Relaxed structures: P4/nmm HfSiS(001) on I-42d ZnGeAs2(100)

10 cells of HfSiS(001) on 2 of ZnGeAs2(100), with [3-10] along [001]; the film is strained by +1.8% and +0.5% in the plane and −0.5% along its normal. The learned potential PET-MAD placed the film on the substrate, for up to three pairs of terminations. DFT then relaxed up to 6 Å on each side of the interface, with the rest of the substrate held and the rest of the film rigid, and the same atoms of each slab alone.

The interface (64 As, 32 Ge, 40 Hf, 40 S, 40 Si and 32 Zn atoms), relaxed in r2SCAN+rVV10:
248
Lattice="0 11.166 0 -11.3101 0 0 0 0 51.84" pbc="T T F"
Ge -6.095 6.124 6.618
Ge -0.44 6.124 6.618
Zn -11.301 0.007 8.123
Zn -5.646 0.007 8.123
As -9.602 1.556 8.262
As -3.947 1.556 8.262
As -7.303 9.549 8.421
As -1.648 9.549 8.421
As -6.467 4.76 8.534
As -0.812 4.76 8.534
As -10.331 6.553 8.581
As -4.676 6.553 8.581
Ge -8.551 0.016 9.84
Ge -2.896 0.016 9.84
Zn -11.151 2.689 9.799
Zn -5.496 2.689 9.799
Zn -8.397 5.554 9.885
Zn -2.742 5.554 9.885
Ge -5.734 8.371 9.921
Ge -0.079 8.371 9.921
As -7.066 1.413 11.252
As -1.411 1.413 11.252
As -9.867 4.167 11.293
As -4.212 4.167 11.293
As -9.908 9.747 11.304
As -4.253 9.747 11.304
As -7.107 6.988 11.364
As -1.452 6.988 11.364
Zn -5.655 0 12.71
Zn 0 0 12.71
Ge -8.483 2.792 12.71
Ge -2.828 2.792 12.71
Ge -5.655 5.583 12.71
Ge 0 5.583 12.71
Zn -8.483 8.374 12.71
Zn -2.828 8.374 12.71
As -9.893 1.396 14.124
As -4.238 1.396 14.124
As -7.069 4.187 14.12
As -1.414 4.187 14.12
As -9.9 6.979 14.124
As -4.245 6.979 14.124
As -7.069 9.77 14.128
As -1.414 9.77 14.128
Ge -8.483 0 15.538
Ge -2.828 0 15.538
Zn -5.655 2.792 15.538
Zn 0 2.792 15.538
Zn -8.483 5.583 15.538
Zn -2.828 5.583 15.538
Ge -5.655 8.374 15.538
Ge 0 8.374 15.538
As -9.896 9.77 16.948
As -4.241 9.77 16.948
As -7.072 1.396 16.951
As -1.417 1.396 16.951
As -9.896 4.187 16.955
As -4.241 4.187 16.955
As -7.065 6.979 16.951
As -1.41 6.979 16.951
Zn -5.655 0 18.365
Zn 0 0 18.365
Ge -8.483 2.792 18.365
Ge -2.828 2.792 18.365
Ge -5.655 5.583 18.365
Ge 0 5.583 18.365
Zn -8.483 8.374 18.365
Zn -2.828 8.374 18.365
As -9.893 1.396 19.779
As -4.238 1.396 19.779
As -7.069 4.187 19.775
As -1.414 4.187 19.775
As -9.9 6.979 19.779
As -4.245 6.979 19.779
As -7.069 9.77 19.783
As -1.414 9.77 19.783
Ge -8.483 0 21.193
Ge -2.828 0 21.193
Zn -5.655 2.792 21.193
Zn 0 2.792 21.193
Zn -8.483 5.583 21.193
Zn -2.828 5.583 21.193
Ge -5.655 8.374 21.193
Ge 0 8.374 21.193
As -7.072 1.396 22.607
As -1.417 1.396 22.607
As -9.896 4.187 22.61
As -4.241 4.187 22.61
As -7.065 6.979 22.607
As -1.41 6.979 22.607
As -9.896 9.77 22.603
As -4.241 9.77 22.603
Zn -11.301 0.032 24.014
Zn -5.641 0.008 24.02
Ge -8.48 2.814 24.025
Ge -2.813 2.814 24.031
Ge -5.673 5.566 24.047
Zn -8.517 8.324 23.99
Zn -2.823 8.375 23.988
Ge -11.297 5.577 24.056
As -7.07 9.716 25.313
As -4.195 1.392 25.419
As -9.935 1.467 25.406
As -4.233 6.997 25.383
As -1.434 9.786 25.358
As -1.37 4.134 25.495
As -7.135 4.217 25.487
As -9.853 6.948 25.457
Ge -8.486 11.146 26.667
Zn -5.708 2.735 26.824
Zn -2.716 5.731 26.811
Ge -5.698 8.34 26.817
Ge -0.005 8.405 26.758
Ge -2.796 11.133 26.866
Zn -11.238 2.793 27.058
Zn -8.533 5.604 27.107
As -4.139 4.156 28.018
As -9.991 9.933 28.146
As -7.027 1.17 28.171
As -1.148 6.904 28.246
As -4.505 9.965 28.225
As -1.31 1.198 28.359
As -6.648 6.706 28.367
As -10.059 4.301 28.572
Zn -8.215 8.444 28.757
Zn -2.988 8.238 28.861
Ge -8.166 2.98 29.324
Ge -3.178 2.428 29.352
S -6.133 0.981 31.246
S -9.536 2.05 31.21
S -1.639 3.298 31.171
S -5.021 4.425 31.182
S -8.415 5.574 31.234
S -3.844 7.712 31.17
S -7.344 8.893 31.182
S -2.748 10.999 31.25
S -0.479 6.612 31.294
S -10.704 9.931 31.277
Hf -0.524 0.98 32.135
Hf -3.898 2.123 32.114
Hf -7.274 3.268 32.088
Hf -10.638 4.407 32.085
Hf -6.172 6.598 32.113
Hf -2.761 5.494 32.172
Hf -9.565 7.722 32.205
Hf -1.608 8.837 32.207
Hf -5.01 9.981 32.153
Hf -8.402 11.068 32.193
Si -11.239 2.7 34.247
Si -10.114 0.472 34.279
Si -4.453 0.466 34.287
Si -7.839 1.591 34.283
Si -2.194 1.587 34.268
Si -5.585 2.703 34.27
Si -8.974 3.81 34.255
Si -3.326 3.811 34.277
Si -6.714 4.934 34.269
Si -1.054 4.919 34.266
Si -10.108 6.036 34.29
Si -4.463 6.05 34.269
Si -7.842 7.165 34.285
Si -2.196 7.155 34.297
Si -11.24 8.278 34.31
Si -5.586 8.279 34.261
Si -8.976 9.403 34.301
Si -3.329 9.394 34.291
Si -6.71 10.513 34.288
Si -1.062 10.518 34.298
Hf -6.15 1.022 36.422
Hf -9.543 2.139 36.422
Hf -1.626 3.256 36.422
Hf -5.019 4.372 36.422
Hf -8.412 5.489 36.422
Hf -0.495 6.605 36.422
Hf -3.888 7.722 36.422
Hf -7.281 8.838 36.422
Hf -10.674 9.955 36.422
Hf -2.757 11.072 36.422
S -0.495 1.022 37.299
S -3.888 2.139 37.299
S -7.281 3.255 37.299
S -10.674 4.372 37.299
S -2.757 5.489 37.299
S -6.15 6.605 37.299
S -9.543 7.722 37.299
S -1.626 8.838 37.299
S -5.019 9.955 37.299
S -8.412 11.072 37.299
S -6.15 1.021 39.221
S -9.543 2.138 39.221
S -1.626 3.254 39.221
S -5.019 4.371 39.221
S -8.412 5.488 39.221
S -0.495 6.604 39.221
S -3.888 7.721 39.221
S -7.281 8.837 39.221
S -10.674 9.954 39.221
S -2.757 11.071 39.221
Hf -0.495 1.02 40.097
Hf -3.888 2.137 40.097
Hf -7.281 3.254 40.097
Hf -10.674 4.37 40.097
Hf -2.757 5.487 40.097
Hf -6.15 6.603 40.097
Hf -9.543 7.72 40.097
Hf -1.626 8.837 40.097
Hf -5.019 9.953 40.097
Hf -8.412 11.07 40.097
Si -10.106 0.465 42.215
Si -4.451 0.463 42.218
Si -7.844 1.58 42.218
Si -2.189 1.582 42.215
Si -11.237 2.696 42.218
Si -5.582 2.698 42.215
Si -8.975 3.815 42.215
Si -3.32 3.813 42.218
Si -6.713 4.929 42.218
Si -1.058 4.931 42.215
Si -10.106 6.046 42.218
Si -4.451 6.048 42.215
Si -7.844 7.165 42.215
Si -2.189 7.163 42.218
Si -11.237 8.281 42.215
Si -5.582 8.279 42.218
Si -8.975 9.396 42.218
Si -3.32 9.398 42.215
Si -6.713 10.514 42.215
Si -1.058 10.512 42.218
Hf -6.15 1.023 44.327
Hf -9.543 2.14 44.327
Hf -1.626 3.256 44.327
Hf -5.019 4.373 44.327
Hf -8.412 5.49 44.327
Hf -0.495 6.606 44.327
Hf -3.888 7.723 44.327
Hf -7.281 8.839 44.327
Hf -10.674 9.956 44.327
Hf -2.757 11.072 44.327
S -0.495 1.023 45.29
S -3.888 2.139 45.29
S -7.281 3.256 45.29
S -10.674 4.373 45.29
S -2.757 5.489 45.29
S -6.15 6.606 45.29
S -9.543 7.723 45.29
S -1.626 8.839 45.29
S -5.019 9.956 45.29
S -8.412 11.072 45.29

The strained slab of P4/nmm HfSiS(001) alone (40 Hf, 40 S and 40 Si atoms), relaxed in r2SCAN+rVV10:
120
Lattice="0 11.166 0 -11.3101 0 0 0 0 28" pbc="T T F"
S -6.146 1.026 6.924
S -9.54 2.143 6.923
S -1.623 3.26 6.923
S -5.016 4.376 6.923
S -8.409 5.493 6.923
S -0.491 6.609 6.924
S -3.885 7.726 6.924
S -7.278 8.842 6.924
S -10.671 9.959 6.924
S -2.753 11.076 6.924
Hf -0.491 1.026 7.9
Hf -3.884 2.143 7.9
Hf -7.277 3.26 7.9
Hf -10.67 4.376 7.9
Hf -2.753 5.493 7.9
Hf -6.146 6.609 7.9
Hf -9.539 7.726 7.9
Hf -1.622 8.843 7.9
Hf -5.015 9.959 7.9
Hf -8.409 11.076 7.9
Si -10.105 0.468 10.019
Si -4.45 0.468 10.023
Si -7.843 1.585 10.023
Si -2.188 1.585 10.019
Si -11.236 2.701 10.023
Si -5.581 2.701 10.019
Si -8.974 3.818 10.019
Si -3.319 3.818 10.023
Si -6.712 4.934 10.023
Si -1.057 4.934 10.019
Si -10.105 6.051 10.023
Si -4.45 6.051 10.019
Si -7.843 7.168 10.019
Si -2.188 7.168 10.023
Si -11.236 8.284 10.019
Si -5.581 8.284 10.023
Si -8.974 9.401 10.023
Si -3.319 9.401 10.019
Si -6.712 10.517 10.019
Si -1.057 10.517 10.023
Hf -6.146 1.026 12.162
Hf -9.539 2.143 12.162
Hf -1.622 3.259 12.162
Hf -5.015 4.376 12.162
Hf -8.408 5.492 12.162
Hf -0.491 6.609 12.162
Hf -3.884 7.726 12.162
Hf -7.277 8.842 12.162
Hf -10.67 9.959 12.162
Hf -2.753 11.075 12.162
S -0.491 1.026 13.039
S -3.884 2.142 13.039
S -7.277 3.259 13.039
S -10.67 4.376 13.039
S -2.753 5.492 13.039
S -6.146 6.609 13.039
S -9.539 7.725 13.039
S -1.622 8.842 13.039
S -5.015 9.959 13.039
S -8.408 11.075 13.039
S -6.146 1.025 14.961
S -9.539 2.142 14.961
S -1.622 3.258 14.961
S -5.015 4.375 14.961
S -8.408 5.491 14.961
S -0.491 6.608 14.961
S -3.884 7.724 14.961
S -7.277 8.841 14.961
S -10.67 9.958 14.961
S -2.753 11.074 14.961
Hf -0.491 1.024 15.838
Hf -3.884 2.141 15.838
Hf -7.277 3.257 15.838
Hf -10.67 4.374 15.838
Hf -2.753 5.491 15.838
Hf -6.146 6.607 15.838
Hf -9.539 7.724 15.838
Hf -1.622 8.84 15.838
Hf -5.015 9.957 15.838
Hf -8.408 11.073 15.838
Si -10.102 0.469 17.955
Si -4.447 0.467 17.958
Si -7.84 1.583 17.958
Si -2.185 1.585 17.955
Si -11.233 2.7 17.958
Si -5.578 2.702 17.955
Si -8.971 3.818 17.955
Si -3.316 3.817 17.958
Si -6.709 4.933 17.958
Si -1.054 4.935 17.955
Si -10.102 6.05 17.958
Si -4.447 6.052 17.955
Si -7.84 7.168 17.955
Si -2.185 7.166 17.958
Si -11.233 8.285 17.955
Si -5.578 8.283 17.958
Si -8.971 9.4 17.958
Si -3.316 9.402 17.955
Si -6.709 10.518 17.955
Si -1.054 10.516 17.958
Hf -6.146 1.027 20.068
Hf -9.539 2.143 20.068
Hf -1.622 3.26 20.068
Hf -5.015 4.377 20.068
Hf -8.408 5.493 20.068
Hf -0.491 6.61 20.068
Hf -3.884 7.726 20.068
Hf -7.277 8.843 20.068
Hf -10.67 9.96 20.068
Hf -2.753 11.076 20.068
S -0.491 1.027 21.03
S -3.884 2.143 21.03
S -7.277 3.26 21.03
S -10.67 4.376 21.03
S -2.753 5.493 21.03
S -6.146 6.61 21.03
S -9.539 7.726 21.03
S -1.622 8.843 21.03
S -5.015 9.959 21.03
S -8.408 11.076 21.03

The interface (64 As, 32 Ge, 40 Hf, 40 S, 40 Si and 32 Zn atoms), relaxed in r2SCAN+rVV10:
248
Lattice="0 11.166 0 -11.3101 0 0 0 0 51.84" pbc="T T F"
As -10.248 0.611 6.664
As -4.593 0.611 6.664
As -6.368 9.987 6.767
As -0.713 9.987 6.767
Ge -10.844 8.264 8.237
Ge -5.189 8.264 8.237
Ge -8.405 10.941 8.161
Ge -2.75 10.941 8.161
Zn -10.958 2.243 8.32
Zn -5.303 2.243 8.32
Zn -9.118 6.415 8.515
Zn -3.463 6.415 8.515
As -9.92 4.216 9.447
As -4.264 4.216 9.447
As -7.188 1.42 9.524
As -1.533 1.42 9.524
As -6.989 7.1 9.5
As -1.333 7.1 9.5
As -9.784 9.775 9.794
As -4.129 9.775 9.794
Ge -5.717 5.573 10.929
Ge -0.062 5.573 10.929
Zn -5.702 0.058 10.963
Zn -0.048 0.058 10.963
Ge -8.504 2.842 10.963
Ge -2.849 2.842 10.963
Zn -8.41 8.329 11.056
Zn -2.755 8.329 11.056
As -9.893 1.396 12.395
As -4.238 1.396 12.395
As -7.069 4.187 12.392
As -1.414 4.187 12.392
As -9.9 6.979 12.395
As -4.245 6.979 12.395
As -7.069 9.77 12.399
As -1.414 9.77 12.399
Ge -8.483 0 13.809
Ge -2.828 0 13.809
Zn -5.655 2.792 13.809
Zn 0 2.792 13.809
Zn -8.483 5.583 13.809
Zn -2.828 5.583 13.809
Ge -5.655 8.374 13.809
Ge 0 8.374 13.809
As -7.072 1.396 15.223
As -1.417 1.396 15.223
As -9.896 4.187 15.226
As -4.241 4.187 15.226
As -7.065 6.979 15.223
As -1.41 6.979 15.223
As -9.896 9.77 15.219
As -4.241 9.77 15.219
Zn -5.655 0 16.637
Zn 0 0 16.637
Ge -8.483 2.792 16.637
Ge -2.828 2.792 16.637
Ge -5.655 5.583 16.637
Ge 0 5.583 16.637
Zn -8.483 8.374 16.637
Zn -2.828 8.374 16.637
As -7.069 4.187 18.047
As -1.414 4.187 18.047
As -9.893 1.396 18.05
As -4.238 1.396 18.05
As -9.9 6.979 18.05
As -4.245 6.979 18.05
As -7.069 9.77 18.054
As -1.414 9.77 18.054
Ge -8.483 0 19.464
Ge -2.828 0 19.464
Zn -5.655 2.792 19.464
Zn 0 2.792 19.464
Zn -8.483 5.583 19.464
Zn -2.828 5.583 19.464
Ge -5.655 8.374 19.464
Ge 0 8.374 19.464
As -7.072 1.396 20.878
As -1.417 1.396 20.878
As -9.896 4.187 20.881
As -4.241 4.187 20.881
As -7.065 6.979 20.878
As -1.41 6.979 20.878
As -9.896 9.77 20.874
As -4.241 9.77 20.874
Zn -5.655 0 22.292
Zn 0 0 22.292
Ge -8.483 2.792 22.292
Ge -2.828 2.792 22.292
Ge -5.655 5.583 22.292
Ge 0 5.583 22.292
Zn -8.483 8.374 22.292
Zn -2.828 8.374 22.292
As -9.837 1.324 23.702
As -4.173 1.315 23.735
As -7.049 4.178 23.684
As -1.424 4.17 23.709
As -9.913 7.012 23.695
As -4.261 7.027 23.696
As -1.373 9.696 23.675
As -7.092 9.837 23.72
Zn -0.078 2.625 25.044
Zn -8.431 5.657 25.03
Zn -5.667 2.725 25.057
Zn -2.853 5.617 25.071
Ge -5.63 8.505 25.087
Ge -2.666 11.086 25.14
Ge -11.271 8.417 25.172
Ge -8.467 11.15 25.247
As -9.845 4.085 26.186
As -4.298 4.196 26.433
As -7.08 7.16 26.429
As -1.385 6.923 26.528
As -4.194 9.805 26.635
As -1.359 1.296 26.655
As -7.094 1.509 26.661
As -10.107 10 26.675
Zn -8.95 8.128 27.583
Zn -5.029 0.732 27.687
Ge -0.062 5.2 27.654
Ge -5.943 5.517 27.736
Ge -3.175 2.468 27.823
Zn -3.153 7.931 27.822
Ge -8.803 2.774 27.958
Zn -10.924 1.691 28.688
As -1.219 3.506 29.042
As -4.072 6.014 29.147
As -9.867 6.452 29.06
As -7.888 4.874 29.168
S -10.732 0.938 31.043
S -6.128 3.154 31.132
S -0.509 8.842 31.082
S -3.913 9.924 31.068
S -7.304 11.056 31.081
S -2.84 2.047 31.192
S -1.665 5.583 31.244
S -5.029 6.634 31.204
S -8.313 7.782 31.189
S -9.629 4.202 31.267
Hf -0.602 3.248 32.044
Hf -7.334 5.391 32.037
Hf -10.659 6.576 32.013
Hf -5.042 0.975 32.115
Hf -8.421 2.078 32.111
Hf -3.903 4.335 32.098
Hf -2.736 7.737 32.131
Hf -6.168 8.882 32.12
Hf -9.547 9.91 32.092
Hf -1.674 11.021 32.102
Si -9.008 0.43 34.214
Si -3.346 0.429 34.226
Si -6.735 1.549 34.221
Si -1.081 1.549 34.203
Si -10.149 2.655 34.203
Si -4.474 2.663 34.224
Si -7.869 3.771 34.215
Si -2.218 3.787 34.212
Si -11.261 4.902 34.199
Si -5.608 4.9 34.194
Si -8.995 6.011 34.191
Si -3.343 6.022 34.222
Si -6.728 7.126 34.197
Si -1.061 7.134 34.213
Si -10.128 8.24 34.201
Si -4.473 8.251 34.216
Si -7.864 9.368 34.224
Si -2.204 9.372 34.23
Si -11.258 10.482 34.202
Si -5.602 10.489 34.236
Hf -10.694 0.991 36.354
Hf -2.777 2.107 36.354
Hf -6.17 3.224 36.354
Hf -9.563 4.34 36.354
Hf -1.646 5.457 36.354
Hf -5.039 6.574 36.354
Hf -8.432 7.69 36.354
Hf -0.515 8.807 36.354
Hf -3.908 9.923 36.354
Hf -7.301 11.04 36.354
S -5.039 0.99 37.23
S -8.432 2.107 37.23
S -0.515 3.224 37.23
S -3.908 4.34 37.23
S -7.301 5.457 37.23
S -10.694 6.573 37.23
S -2.777 7.69 37.23
S -6.17 8.806 37.23
S -9.563 9.923 37.23
S -1.646 11.04 37.23
S -10.694 0.989 39.152
S -2.777 2.106 39.152
S -6.17 3.223 39.152
S -9.563 4.339 39.152
S -1.646 5.456 39.152
S -5.039 6.572 39.152
S -8.432 7.689 39.152
S -0.515 8.806 39.152
S -3.908 9.922 39.152
S -7.301 11.039 39.152
Hf -5.039 0.989 40.029
Hf -8.432 2.105 40.029
Hf -0.515 3.222 40.029
Hf -3.908 4.338 40.029
Hf -7.301 5.455 40.029
Hf -10.694 6.572 40.029
Hf -2.777 7.688 40.029
Hf -6.17 8.805 40.029
Hf -9.563 9.921 40.029
Hf -1.646 11.038 40.029
Si -8.995 0.431 42.149
Si -3.34 0.433 42.146
Si -6.733 1.55 42.146
Si -1.078 1.548 42.149
Si -10.126 2.666 42.146
Si -4.471 2.664 42.149
Si -7.864 3.781 42.149
Si -2.209 3.783 42.146
Si -11.257 4.898 42.149
Si -5.602 4.9 42.146
Si -8.995 6.016 42.146
Si -3.34 6.014 42.149
Si -6.733 7.131 42.149
Si -1.078 7.133 42.146
Si -10.126 8.248 42.149
Si -4.471 8.249 42.146
Si -7.864 9.366 42.146
Si -2.209 9.364 42.149
Si -11.257 10.483 42.146
Si -5.602 10.481 42.149
Hf -10.694 0.991 44.259
Hf -2.777 2.108 44.259
Hf -6.17 3.225 44.259
Hf -9.563 4.341 44.259
Hf -1.646 5.458 44.259
Hf -5.039 6.574 44.259
Hf -8.432 7.691 44.259
Hf -0.515 8.808 44.259
Hf -3.908 9.924 44.259
Hf -7.301 11.041 44.259
S -5.039 0.991 45.221
S -8.432 2.108 45.221
S -0.515 3.224 45.221
S -3.908 4.341 45.221
S -7.301 5.457 45.221
S -10.694 6.574 45.221
S -2.777 7.691 45.221
S -6.17 8.807 45.221
S -9.563 9.924 45.221
S -1.646 11.04 45.221
